Relaxed structures from a DFT study of interstitial H in amorphous InGaZnO4 of low density (5.53 g/cm³)

They can include metastable forms and reference structures, such as a clean host or a free molecule. Learned potentials proposed many of the starting structures, and made any amorphous part.

A periodic cell (Ga24HIn24O96Zn24, charge -1), relaxed in HSE06:
169
Lattice="13.1425 0 0 0 13.1425 0 0 0 13.1425" pbc="T T T"
O 3.697 0.081 0.125
Zn 9.96 7.108 0.204
Zn 7.489 2.127 0.255
O 11.822 7.265 0.345
O 11.344 1.054 0.382
O 5.38 10.753 0.354
O 3.564 5.137 0.534
O 11.294 4.149 0.797
Ga 6.599 12.105 0.883
Ga 8.397 9.627 0.972
Zn 2.344 3.633 1.221
In 12.743 5.587 1.228
O 4.111 7.881 1.198
O 7.02 8.378 1.198
In 11.704 10.013 1.182
Ga 2.268 8.344 1.265
O 2.727 10.142 1.318
O 0.878 12.888 1.311
O 6.184 5.469 1.405
Ga 5.358 9.248 1.483
O 8.068 11.288 1.457
Ga 12.319 0.347 1.746
O 9.98 9.027 1.719
In 9.449 4.119 1.786
O 9.051 6.195 1.751
Zn 3.928 0.659 1.945
Ga 4.505 6.173 1.903
O 8.096 2.431 2.084
O 3.614 2.497 2.223
Ga 7.26 6.772 2.2
O 11.56 11.836 2.201
O 5.907 0.044 2.262
O 0.184 9.559 2.381
O 0.953 4.343 2.456
O 1.539 7.149 2.575
In 1.614 11.299 2.562
O 11.935 6.776 3.021
O 12.271 1.638 3.087
O 5.685 9.947 3.151
O 3.631 5.227 3.306
In 10.052 7.772 3.325
O 5.476 7.017 3.369
Ga 0.155 8.028 3.439
O 3.332 12.536 3.384
In 6.957 1.603 3.534
Ga 3.958 3.417 3.723
O 10.259 3.983 3.704
O 8.017 7.503 3.766
Ga 1.653 5.429 3.87
In 5.309 11.822 3.873
In 10.505 1.966 4.178
H 2.593 9.883 4.217
O 0.655 12.027 4.201
In 0.254 2.91 4.264
O 5.644 3.088 4.314
O 10.915 9.563 4.335
In 11.837 11.393 4.287
Zn 11.426 5.379 4.485
Zn 6.291 8.601 4.46
O 2.368 3.484 4.735
Ga 4.206 6.573 4.75
O 6.134 0.307 4.92
O 0.073 4.87 4.892
O 10.824 13.082 4.939
O 8.624 1.57 4.974
O 2.405 6.511 5.16
O 0.169 8.226 5.248
In 2.28 13.012 5.168
O 10.357 6.856 5.297
Zn 8.42 6.611 5.526
O 4.624 8.204 5.623
O 0.957 1.406 5.788
O 5.16 10.935 5.752
O 11.683 2.474 5.867
Zn 6.162 4.181 5.903
In 3.351 9.87 5.86
Zn 9.104 12.897 5.882
O 3.661 1.413 5.971
In 11.442 8.546 6.038
O 7.91 11.474 5.972
O 5.003 5.596 6.093
O 7.365 8.122 6.244
Ga 5.45 1.332 6.278
O 8.037 4.875 6.295
Ga 2.338 2.605 6.381
Zn 8.459 2.868 6.385
Zn 1.469 7.449 6.518
In 12.128 0.478 6.646
O 2.594 11.704 6.636
O 12.346 11.466 6.673
Zn 8.138 9.762 6.895
Ga 6.333 11.695 6.91
O 6.567 2.597 6.951
In 5.75 7.195 7.204
O 2.016 9.177 7.387
O 9.959 9.43 7.359
Zn 0.987 10.951 7.411
Zn 11.646 3.267 7.638
O 5.593 0.066 7.658
O 10.087 13.039 7.659
O 9.584 3.131 7.976
O 2.265 3.375 7.957
O 11.957 8.028 7.983
Zn 10.877 11.208 8.046
O 6.931 10.62 8.299
In 8.274 4.969 8.406
O 1.455 6.748 8.386
O 12.249 1.438 8.522
O 12.465 4.655 8.595
O 4.766 8.284 8.576
Ga 10.241 8.098 8.673
Zn 1.285 4.845 8.758
O 6.664 6.185 8.759
O 9.885 6.268 8.818
In 9.603 1.353 9.082
O 1.07 11.914 9.085
Ga 0.098 7.674 9.197
Ga 5.909 0.828 9.293
In 2.821 8.6 9.323
O 5.057 2.501 9.526
Zn 3.092 2.736 9.621
In 5.704 9.799 9.647
O 7.67 0.711 9.712
Ga 11.34 5.458 9.773
O 11.426 10.658 9.781
O 3.8 10.412 9.927
In 2.941 12.299 9.897
Ga 0.133 1.135 10.007
O 9.396 8.841 10.072
O 2.014 1.165 10.245
O 7.776 3.922 10.188
Zn 5.392 6.772 10.248
O 0.883 8.986 10.208
O 2.187 4.3 10.528
O 12.234 6.887 10.506
O 4.824 13.063 10.469
Ga 6.014 3.593 10.628
O 3.52 7.193 10.666
In 0.181 10.943 10.723
O 10.502 4.368 10.939
O 6.462 8.396 10.93
O 10.001 1.319 11.086
O 12.759 2.631 11.069
Ga 8.179 8.053 11.246
Ga 10.302 10.143 11.206
O 5.352 5.13 11.274
O 12.891 12.998 11.339
Zn 8.338 13.105 11.38
Ga 8.796 4.672 11.53
Ga 1.022 3.543 11.752
O 2.058 11.625 11.768
O 9.633 11.754 11.757
O 8.7 6.442 11.935
In 2.581 6.083 12.031
Zn 11.059 13.007 12.02
Zn 12.937 7.957 12.082
Zn 5.079 0.868 12.163
O 5.868 2.703 12.349
In 11.035 2.799 12.336
O 11.977 9.94 12.271
O 9.098 9.105 12.477
In 1.615 0.394 12.604
O 0.814 5.088 12.716
O 6.98 0.273 12.758
O 1.567 7.785 12.847
O 8.833 3.487 12.926
O 1.784 2.41 12.963
Zn 3.534 11.185 12.971
Zn 5.36 4.493 13.093

A periodic cell (Ga24HIn24O96Zn24, charge +1), relaxed in r2SCAN:
169
Lattice="13.1425 0 0 0 13.1425 0 0 0 13.1425" pbc="T T T"
O 3.704 0.073 0.093
Zn 5.383 4.386 0.076
O 11.25 1.085 0.35
Zn 7.56 2.075 0.275
Zn 10.007 7.28 0.271
O 5.399 10.752 0.333
O 11.921 7.415 0.355
O 3.59 5.101 0.584
O 11.381 4.408 0.665
Ga 6.613 12.1 0.889
Ga 8.411 9.658 1.003
O 4.175 7.857 1.134
Ga 2.358 8.349 1.073
In 11.745 9.922 1.117
O 7.05 8.375 1.196
O 2.702 10.152 1.24
Zn 2.341 3.631 1.283
In 13.056 5.865 1.346
O 0.846 12.984 1.253
O 6.23 5.433 1.456
Ga 5.389 9.243 1.46
O 8.057 11.293 1.553
Ga 12.257 0.344 1.68
O 9.99 8.969 1.701
In 9.412 4.163 1.809
O 9.101 6.232 1.772
Zn 3.936 0.616 1.925
Ga 4.518 6.149 1.925
O 8.136 2.412 2.111
O 11.54 11.813 2.083
Ga 7.279 6.781 2.217
O 5.902 0.041 2.267
O 3.6 2.447 2.259
O 1.468 7.252 2.317
In 1.556 11.377 2.404
O 0.965 4.357 2.546
O 0.1 9.686 2.545
O 12.209 1.646 3.003
O 12.012 6.802 3.098
O 5.636 9.903 3.157
O 3.335 12.436 3.337
O 3.649 5.171 3.353
O 5.458 7.01 3.375
In 10.063 7.771 3.373
In 6.943 1.56 3.535
Ga 0.248 8.071 3.467
O 10.35 3.973 3.634
Ga 3.964 3.359 3.762
O 8.004 7.506 3.797
In 5.316 11.775 3.894
In 10.435 1.916 4.103
Ga 1.646 5.183 4.109
O 0.672 12.014 4.142
In 11.856 11.324 4.163
In 0.152 2.792 4.329
O 5.617 3.002 4.428
O 10.813 9.563 4.362
Zn 11.447 5.381 4.52
Zn 6.273 8.589 4.471
Ga 4.161 6.554 4.723
O 2.358 3.449 4.799
O 10.837 13.032 4.847
O 6.141 0.255 4.955
O 8.593 1.551 4.985
O 0.027 4.741 5.05
O 2.317 6.581 5.058
In 2.292 12.932 5.128
O 10.359 6.834 5.332
O 0.237 8.347 5.27
Zn 8.401 6.62 5.558
O 4.532 8.205 5.558
O 0.928 1.314 5.802
O 11.615 2.397 5.832
O 5.279 10.902 5.809
Zn 9.142 12.842 5.794
O 7.962 11.43 5.939
O 3.621 1.341 5.956
Zn 6.091 4.2 5.987
In 11.463 8.582 6.042
O 4.903 5.607 6.135
Ga 5.426 1.353 6.247
O 7.978 4.879 6.301
O 7.287 8.104 6.27
Ga 2.292 2.507 6.431
Zn 8.413 2.853 6.388
Zn 1.479 7.468 6.538
O 2.58 11.542 6.544
In 12.097 0.403 6.62
In 3.707 9.811 6.571
O 12.322 11.383 6.635
Zn 8.105 9.729 6.897
Ga 6.445 11.782 6.916
O 6.531 2.599 7.007
In 5.645 7.225 7.246
O 9.924 9.394 7.361
Zn 0.932 10.887 7.362
O 5.551 0.077 7.648
Zn 11.61 3.26 7.557
O 1.939 9.145 7.56
O 10.083 12.994 7.584
O 9.55 3.147 7.964
O 2.206 3.287 8.002
O 11.948 7.994 7.973
Zn 10.821 11.16 7.997
O 1.445 6.669 8.345
O 4.659 8.763 8.261
O 7.019 10.71 8.345
In 8.224 4.962 8.408
O 12.19 1.427 8.505
O 12.421 4.599 8.572
Zn 1.237 4.795 8.736
Ga 10.23 8.067 8.666
O 6.575 6.199 8.771
O 9.839 6.245 8.854
In 9.63 1.313 9.004
O 1.152 11.853 9.036
Ga 0.12 7.635 9.155
Ga 5.904 0.876 9.261
In 2.815 8.68 9.509
O 5.038 2.533 9.563
O 7.666 0.749 9.67
Zn 3.082 2.735 9.671
In 5.757 9.911 9.691
O 11.409 10.719 9.74
Ga 11.329 5.436 9.752
In 2.958 12.31 9.934
Ga 0.1 1.198 9.989
O 9.433 8.829 10.087
O 0.827 8.959 10.242
O 1.988 1.174 10.278
O 7.739 4.012 10.255
O 3.86 10.399 10.269
Zn 5.537 6.689 10.369
O 2.18 4.316 10.536
O 12.265 6.837 10.481
O 3.668 7.126 10.497
O 4.852 13.069 10.454
Ga 5.992 3.589 10.699
In 0.159 10.983 10.69
O 6.492 8.374 10.853
O 9.984 1.298 11.023
O 12.755 2.705 11.049
O 10.522 4.459 11.056
Ga 10.308 10.172 11.173
Ga 8.208 8.082 11.271
O 12.851 13.048 11.303
Zn 8.312 13.101 11.313
O 5.257 5.093 11.396
Ga 8.782 4.739 11.585
O 9.589 11.76 11.747
Ga 0.996 3.614 11.8
O 2.004 11.647 11.776
In 2.753 6.001 11.942
O 8.712 6.495 12.038
Zn 13.035 7.945 11.985
Zn 11.033 12.975 11.989
Zn 5.117 0.843 12.168
In 10.989 2.73 12.235
O 11.983 9.979 12.209
O 5.922 2.671 12.399
O 9.099 9.164 12.488
In 1.627 0.456 12.553
O 1.737 7.786 12.619
O 0.879 5.172 12.75
O 7.011 0.258 12.756
Zn 3.566 11.165 12.862
O 1.768 2.467 12.991
O 8.9 3.491 12.96
H 11.183 5.021 13.077

A periodic cell (Ga24HIn24O96Zn24, charge +1), relaxed in HSE06:
169
Lattice="13.1425 0 0 0 13.1425 0 0 0 13.1425" pbc="T T T"
Zn 5.38 4.411 0.046
O 3.695 0.079 0.118
O 11.269 1.099 0.344
Zn 7.546 2.084 0.28
Zn 9.983 7.245 0.256
O 11.878 7.216 0.279
O 5.398 10.755 0.363
O 3.592 5.124 0.561
O 11.373 4.343 0.665
Ga 6.619 12.096 0.916
Ga 8.404 9.638 0.989
Ga 2.336 8.355 1.081
In 11.681 10.07 1.145
O 4.155 7.879 1.162
O 7.041 8.376 1.207
Zn 2.345 3.638 1.258
In 13.068 5.842 1.341
O 2.68 10.155 1.271
O 0.815 12.96 1.251
O 6.216 5.446 1.444
Ga 5.386 9.247 1.483
O 8.077 11.28 1.526
Ga 12.254 0.389 1.699
O 10.008 8.972 1.672
In 9.411 4.149 1.801
O 9.08 6.207 1.76
Zn 3.942 0.626 1.949
Ga 4.517 6.162 1.913
O 8.112 2.43 2.112
Ga 7.277 6.774 2.21
O 11.502 11.886 2.151
O 5.908 0.037 2.287
O 3.597 2.459 2.251
O 1.437 7.271 2.319
In 1.537 11.379 2.417
O 0.982 4.377 2.53
O 0.069 9.702 2.489
O 12.217 1.667 3.036
O 11.984 6.821 3.071
O 5.655 9.933 3.164
O 3.652 5.19 3.339
O 5.467 7.016 3.366
In 10.062 7.795 3.355
Ga 0.202 8.099 3.434
O 3.328 12.442 3.354
In 6.949 1.574 3.545
O 10.333 3.966 3.628
Ga 3.97 3.382 3.738
O 8.02 7.507 3.777
In 5.305 11.789 3.911
In 10.454 1.937 4.147
Ga 1.654 5.192 4.093
In 11.85 11.357 4.215
O 0.674 11.993 4.156
In 0.166 2.796 4.359
O 5.624 3.026 4.388
O 10.838 9.579 4.357
Zn 11.444 5.387 4.478
Zn 6.28 8.592 4.456
Ga 4.163 6.569 4.713
O 2.37 3.454 4.788
O 6.145 0.27 4.949
O 10.845 13.056 4.89
O 8.604 1.566 4.987
O 0.028 4.749 5.011
O 2.327 6.575 5.055
In 2.288 12.928 5.137
O 0.216 8.343 5.24
O 10.359 6.847 5.305
Zn 8.41 6.622 5.541
O 4.538 8.22 5.54
O 0.949 1.321 5.792
O 5.267 10.924 5.82
Zn 9.144 12.865 5.827
O 11.64 2.407 5.854
O 3.632 1.328 5.964
Zn 6.094 4.205 5.955
In 11.454 8.562 6.027
O 7.97 11.445 5.966
O 4.922 5.625 6.112
Ga 5.431 1.336 6.262
O 7.981 4.888 6.313
O 7.297 8.11 6.254
Ga 2.318 2.51 6.417
Zn 8.401 2.865 6.398
Zn 1.468 7.472 6.516
O 2.585 11.527 6.523
In 12.1 0.42 6.649
In 3.714 9.804 6.566
O 12.336 11.422 6.657
Zn 8.123 9.73 6.901
Ga 6.447 11.765 6.931
O 6.517 2.608 6.982
In 5.664 7.223 7.217
O 9.943 9.396 7.362
Zn 0.952 10.895 7.377
O 1.951 9.139 7.541
Zn 11.605 3.235 7.61
O 10.089 13.011 7.624
O 5.584 0.075 7.66
O 9.54 3.127 7.979
O 2.232 3.302 7.979
O 11.958 8.006 7.955
Zn 10.847 11.165 8.021
O 4.655 8.722 8.239
O 1.437 6.678 8.337
O 7.002 10.682 8.347
In 8.223 4.983 8.41
O 12.244 1.425 8.504
O 12.424 4.602 8.585
Zn 1.244 4.798 8.726
Ga 10.253 8.072 8.668
O 6.576 6.21 8.751
O 9.846 6.251 8.835
In 9.573 1.314 9.026
Ga 0.12 7.646 9.147
O 1.163 11.841 9.06
Ga 5.894 0.848 9.288
In 2.81 8.659 9.48
O 5.047 2.51 9.569
O 7.652 0.719 9.707
Zn 3.084 2.734 9.653
In 5.739 9.869 9.665
Ga 11.327 5.444 9.751
O 11.429 10.696 9.766
Ga 0.12 1.181 9.999
In 2.955 12.297 9.96
O 9.448 8.822 10.087
O 7.743 4.01 10.235
O 0.839 8.958 10.233
O 3.849 10.391 10.177
O 2 1.165 10.279
Zn 5.518 6.681 10.349
O 2.177 4.309 10.531
O 12.243 6.863 10.454
O 3.648 7.132 10.514
O 4.836 13.058 10.474
Ga 6.003 3.572 10.69
In 0.175 10.963 10.701
O 6.493 8.368 10.832
O 9.986 1.298 11.023
O 10.518 4.447 11.034
O 12.76 2.68 11.06
Ga 8.206 8.073 11.248
Ga 10.318 10.155 11.188
O 12.873 13.025 11.305
O 5.277 5.079 11.364
Zn 8.317 13.074 11.353
Ga 8.785 4.725 11.573
Ga 1.009 3.588 11.79
O 2.019 11.64 11.792
O 9.623 11.75 11.759
In 2.719 6.009 11.942
O 8.689 6.481 12.004
Zn 12.995 7.923 12.009
Zn 11.051 12.993 11.98
Zn 5.114 0.837 12.185
In 10.991 2.739 12.229
O 11.978 9.952 12.255
O 5.92 2.672 12.393
O 9.082 9.148 12.476
In 1.625 0.44 12.568
O 1.702 7.774 12.642
O 7.007 0.25 12.778
O 0.902 5.131 12.759
Zn 3.56 11.186 12.931
O 1.77 2.442 12.984
O 8.894 3.49 12.952
H 11.207 5.023 13.136

A periodic cell (Ga24HIn24O96Zn24, charge +1), relaxed in r2SCAN:
169
Lattice="13.1425 0 0 0 13.1425 0 0 0 13.1425" pbc="T T T"
O 3.695 0.068 0.078
Zn 5.359 4.348 0.102
Zn 7.58 2.092 0.287
O 11.34 1.161 0.355
Zn 10.111 7.048 0.354
O 11.982 7.454 0.352
O 5.375 10.745 0.355
O 3.525 5.075 0.559
O 11.305 4.38 0.768
Ga 6.615 12.088 0.905
Ga 2.317 8.261 1.042
Ga 8.383 9.643 1.021
O 4.15 7.83 1.119
In 11.71 9.889 1.111
O 7.025 8.348 1.2
O 2.607 10.086 1.162
Zn 2.366 3.579 1.329
O 0.865 12.987 1.27
O 6.184 5.428 1.445
In 12.835 5.732 1.361
Ga 5.369 9.22 1.462
O 9.964 8.887 1.642
Ga 12.267 0.345 1.687
O 8.001 11.251 1.654
In 9.495 4.13 1.835
O 9.07 6.196 1.846
Zn 3.933 0.577 1.921
Ga 4.486 6.136 1.92
O 8.186 2.363 2.13
O 11.535 11.806 2.058
Ga 7.259 6.756 2.228
O 5.889 0.034 2.271
O 3.627 2.416 2.271
O 1.407 7.195 2.293
In 1.536 11.328 2.385
O 0.955 4.349 2.477
O 0.049 9.667 2.561
O 12.203 1.616 3.041
O 11.936 6.789 3.101
O 5.564 9.87 3.167
O 3.626 5.142 3.329
O 3.327 12.388 3.314
O 5.43 6.989 3.372
In 10.011 7.788 3.398
Ga 0.204 8.031 3.441
In 6.953 1.552 3.539
Ga 3.966 3.338 3.779
O 10.28 3.965 3.752
O 7.957 7.515 3.817
In 5.325 11.761 3.889
Ga 1.633 5.195 4.036
In 10.414 1.899 4.114
In 11.836 11.315 4.14
O 0.661 11.988 4.122
In 0.129 2.789 4.343
O 5.624 3.001 4.436
O 10.782 9.563 4.379
Zn 6.254 8.579 4.475
Zn 11.396 5.379 4.556
Ga 4.146 6.539 4.72
O 2.334 3.442 4.774
O 6.14 0.244 4.948
O 10.825 13.013 4.859
O 8.582 1.536 5.019
O 0.017 4.758 4.988
O 2.306 6.57 5.027
In 2.28 12.924 5.088
O 0.21 8.309 5.252
O 10.333 6.852 5.367
Zn 8.377 6.619 5.579
O 4.512 8.192 5.561
O 0.928 1.297 5.796
O 11.62 2.383 5.837
O 5.299 10.895 5.809
Zn 9.135 12.855 5.832
O 3.626 1.336 5.923
Zn 6.085 4.197 6.016
O 7.972 11.427 5.956
O 4.884 5.598 6.135
In 11.464 8.581 6.064
Ga 5.43 1.343 6.24
O 7.968 4.878 6.322
O 7.272 8.108 6.29
Ga 2.293 2.492 6.403
Zn 8.412 2.86 6.4
Zn 1.482 7.473 6.511
In 3.707 9.822 6.547
O 2.578 11.545 6.512
In 12.092 0.395 6.617
O 12.322 11.379 6.647
Zn 8.108 9.724 6.901
Ga 6.453 11.775 6.931
O 6.524 2.587 7.016
In 5.615 7.231 7.246
O 9.934 9.405 7.381
Zn 0.938 10.9 7.351
Zn 11.6 3.26 7.544
O 1.936 9.152 7.549
O 10.084 13.024 7.612
O 5.561 0.078 7.655
O 9.553 3.167 7.973
O 2.215 3.278 7.977
O 11.972 7.999 8.027
Zn 10.814 11.188 8.005
O 4.671 8.818 8.242
O 1.479 6.664 8.312
In 8.247 4.971 8.428
O 7.044 10.719 8.366
O 12.195 1.433 8.497
O 12.436 4.615 8.514
Zn 1.247 4.795 8.661
O 6.564 6.178 8.735
Ga 10.241 8.088 8.678
O 9.866 6.268 8.848
O 1.2 11.856 9.028
In 9.685 1.356 9.059
Ga 5.94 0.913 9.249
Ga 0.163 7.592 9.176
O 5.066 2.573 9.548
In 2.83 8.738 9.491
Zn 3.126 2.73 9.617
O 7.692 0.817 9.694
Ga 11.344 5.423 9.721
In 5.785 9.903 9.706
O 11.416 10.773 9.746
In 2.987 12.333 9.946
Ga 0.107 1.222 9.976
O 9.552 8.801 10.165
O 2 1.22 10.284
O 7.696 4.122 10.301
Zn 5.608 6.689 10.347
O 0.826 8.961 10.25
O 3.896 10.417 10.312
O 3.743 7.18 10.409
O 4.867 13.116 10.441
O 2.245 4.342 10.519
O 12.465 6.659 10.547
Ga 5.977 3.624 10.72
In 0.161 11.019 10.67
O 6.562 8.351 10.818
O 10.476 4.423 10.944
O 12.761 2.734 11.009
O 10.009 1.435 11.082
Ga 10.304 10.258 11.191
Zn 8.347 0.055 11.349
Ga 8.268 8.131 11.339
O 12.892 13.08 11.295
O 5.172 5.119 11.414
Ga 8.811 4.774 11.62
Ga 1.077 3.532 11.701
O 9.662 11.886 11.722
In 2.942 5.983 11.846
O 2.002 11.652 11.762
H 0.096 5.67 11.886
Zn 13.069 8.079 11.989
Zn 11.072 13.118 11.987
O 8.786 6.542 12.096
Zn 5.13 0.835 12.178
O 12 9.984 12.203
In 11.057 2.912 12.348
O 5.911 2.677 12.399
O 8.964 9.415 12.441
O 0.617 5.157 12.549
In 1.622 0.452 12.565
O 1.772 7.642 12.567
O 7.014 0.261 12.783
Zn 3.554 11.133 12.846
O 1.78 2.493 12.993
O 8.845 3.534 12.98

A periodic cell (Ga24HIn24O96Zn24, charge +1), relaxed in HSE06:
169
Lattice="13.1425 0 0 0 13.1425 0 0 0 13.1425" pbc="T T T"
O 3.684 0.084 0.103
Zn 5.357 4.382 0.075
Zn 7.562 2.106 0.292
Zn 10.103 7.04 0.338
O 11.973 7.389 0.332
O 11.344 1.157 0.354
O 5.374 10.756 0.381
O 3.531 5.103 0.537
O 11.305 4.332 0.779
Ga 6.616 12.095 0.928
Ga 8.389 9.643 1.009
O 4.15 7.859 1.145
Ga 2.315 8.271 1.062
In 11.685 9.957 1.125
O 7.03 8.362 1.207
O 2.588 10.098 1.199
Zn 2.372 3.592 1.302
In 12.813 5.71 1.346
O 0.847 12.978 1.272
O 6.18 5.454 1.427
Ga 5.38 9.232 1.482
O 9.976 8.907 1.643
O 8.023 11.258 1.621
Ga 12.262 0.369 1.701
In 9.492 4.118 1.828
O 9.069 6.18 1.822
Zn 3.935 0.588 1.949
Ga 4.492 6.156 1.913
O 8.153 2.388 2.131
O 11.524 11.838 2.092
Ga 7.274 6.757 2.206
O 5.891 0.033 2.291
O 3.624 2.431 2.256
O 1.414 7.23 2.32
O 0.97 4.39 2.435
In 1.514 11.336 2.402
O 0.027 9.679 2.54
O 12.208 1.626 3.065
O 11.923 6.798 3.081
O 5.597 9.902 3.173
O 3.627 5.158 3.311
O 3.318 12.397 3.337
O 5.434 6.993 3.372
In 10.02 7.808 3.389
Ga 0.18 8.046 3.424
In 6.955 1.567 3.549
O 10.267 3.952 3.742
Ga 3.97 3.359 3.752
O 7.978 7.503 3.792
In 5.313 11.775 3.909
Ga 1.633 5.199 4.007
In 10.431 1.91 4.149
O 0.654 11.978 4.137
In 11.827 11.333 4.163
In 0.138 2.773 4.378
O 5.628 3.027 4.394
O 10.803 9.569 4.388
Zn 11.394 5.375 4.519
Zn 6.257 8.572 4.456
Ga 4.141 6.55 4.713
O 2.34 3.436 4.752
O 6.141 0.261 4.942
O 0.016 4.744 4.94
O 10.832 13.022 4.886
O 8.592 1.545 5.017
O 2.309 6.544 5.033
In 2.273 12.917 5.104
O 0.191 8.293 5.239
O 10.336 6.855 5.343
O 4.508 8.204 5.543
Zn 8.384 6.613 5.557
O 0.948 1.303 5.796
O 5.28 10.922 5.824
O 3.634 1.324 5.933
O 11.637 2.378 5.857
Zn 9.136 12.865 5.851
Zn 6.088 4.201 5.978
O 7.971 11.437 5.978
O 4.9 5.614 6.115
In 11.459 8.553 6.059
Ga 5.432 1.323 6.255
O 7.971 4.883 6.332
O 7.278 8.109 6.263
Ga 2.318 2.499 6.388
Zn 8.398 2.862 6.41
Zn 1.476 7.468 6.498
In 3.713 9.815 6.547
O 2.579 11.526 6.495
In 12.089 0.397 6.641
O 12.335 11.411 6.675
Zn 8.122 9.721 6.894
O 6.507 2.596 6.989
Ga 6.453 11.757 6.951
In 5.634 7.228 7.215
O 9.946 9.394 7.378
Zn 0.955 10.905 7.368
O 1.948 9.145 7.536
Zn 11.59 3.225 7.595
O 10.084 13.032 7.641
O 5.59 0.076 7.669
O 9.537 3.144 7.991
O 2.242 3.298 7.953
O 11.971 7.994 8.024
Zn 10.836 11.186 8.024
O 4.671 8.775 8.221
O 1.466 6.67 8.31
In 8.243 4.986 8.426
O 7.028 10.686 8.367
O 12.233 1.421 8.498
O 12.433 4.608 8.524
Zn 1.248 4.796 8.647
O 6.572 6.197 8.716
Ga 10.247 8.085 8.68
O 9.868 6.265 8.845
In 9.632 1.345 9.075
O 1.211 11.843 9.054
Ga 0.157 7.593 9.179
Ga 5.926 0.892 9.276
In 2.822 8.723 9.464
O 5.071 2.557 9.553
Zn 3.123 2.735 9.604
O 7.675 0.788 9.723
Ga 11.344 5.421 9.723
In 5.768 9.858 9.681
O 11.436 10.749 9.764
Ga 0.117 1.205 9.986
In 2.983 12.324 9.972
O 9.554 8.799 10.161
O 0.833 8.953 10.25
O 3.886 10.414 10.213
O 2.003 1.219 10.282
O 7.696 4.13 10.288
Zn 5.592 6.687 10.325
O 3.727 7.193 10.422
O 2.239 4.342 10.522
O 12.459 6.66 10.541
O 4.845 13.117 10.461
Ga 5.982 3.617 10.712
In 0.175 11.005 10.681
O 6.562 8.348 10.812
O 10.482 4.418 10.947
O 12.759 2.709 11.022
O 10.008 1.422 11.077
Ga 10.317 10.241 11.198
Ga 8.267 8.126 11.325
O 12.906 13.061 11.3
Zn 8.343 0.024 11.379
O 5.171 5.112 11.383
Ga 8.816 4.764 11.61
Ga 1.073 3.522 11.691
O 9.679 11.87 11.719
In 2.922 5.993 11.841
O 2.018 11.654 11.779
H 0.088 5.656 11.873
Zn 13.069 8.062 12.008
Zn 11.08 13.117 11.981
O 8.782 6.534 12.069
Zn 5.123 0.841 12.194
O 12.004 9.978 12.232
In 11.052 2.899 12.345
O 5.908 2.69 12.395
O 8.976 9.39 12.438
O 0.607 5.146 12.532
In 1.617 0.448 12.578
O 1.771 7.639 12.594
O 7.005 0.263 12.8
Zn 3.541 11.166 12.926
O 1.773 2.485 12.982
O 8.846 3.532 12.972
